Relaxed crystal structures

AlTa2O6 (P21/c), relaxed in r2SCAN:
{"group": "P2_1/c", "cell": {"a": 9.301, "b": 4.657, "c": 10.052, "beta": 117.44}, "sites": [["Ta", "4e", 0.0682, -0.0104, 0.1489], ["Ta", "4e", 0.5946, 0.0085, 0.1737], ["Al", "4e", 0.2531, 0.0105, 0.4952], ["O", "4e", 0.1133, 0.7667, -0.0002], ["O", "4e", 0.6002, 0.8052, -0.0006], ["O", "4e", 0.2365, 0.2992, 0.1615], ["O", "4e", 0.0781, 0.2932, 0.8394], ["O", "4e", 0.7283, 0.3123, 0.1607], ["O", "4e", 0.5667, 0.3143, 0.8374]]}
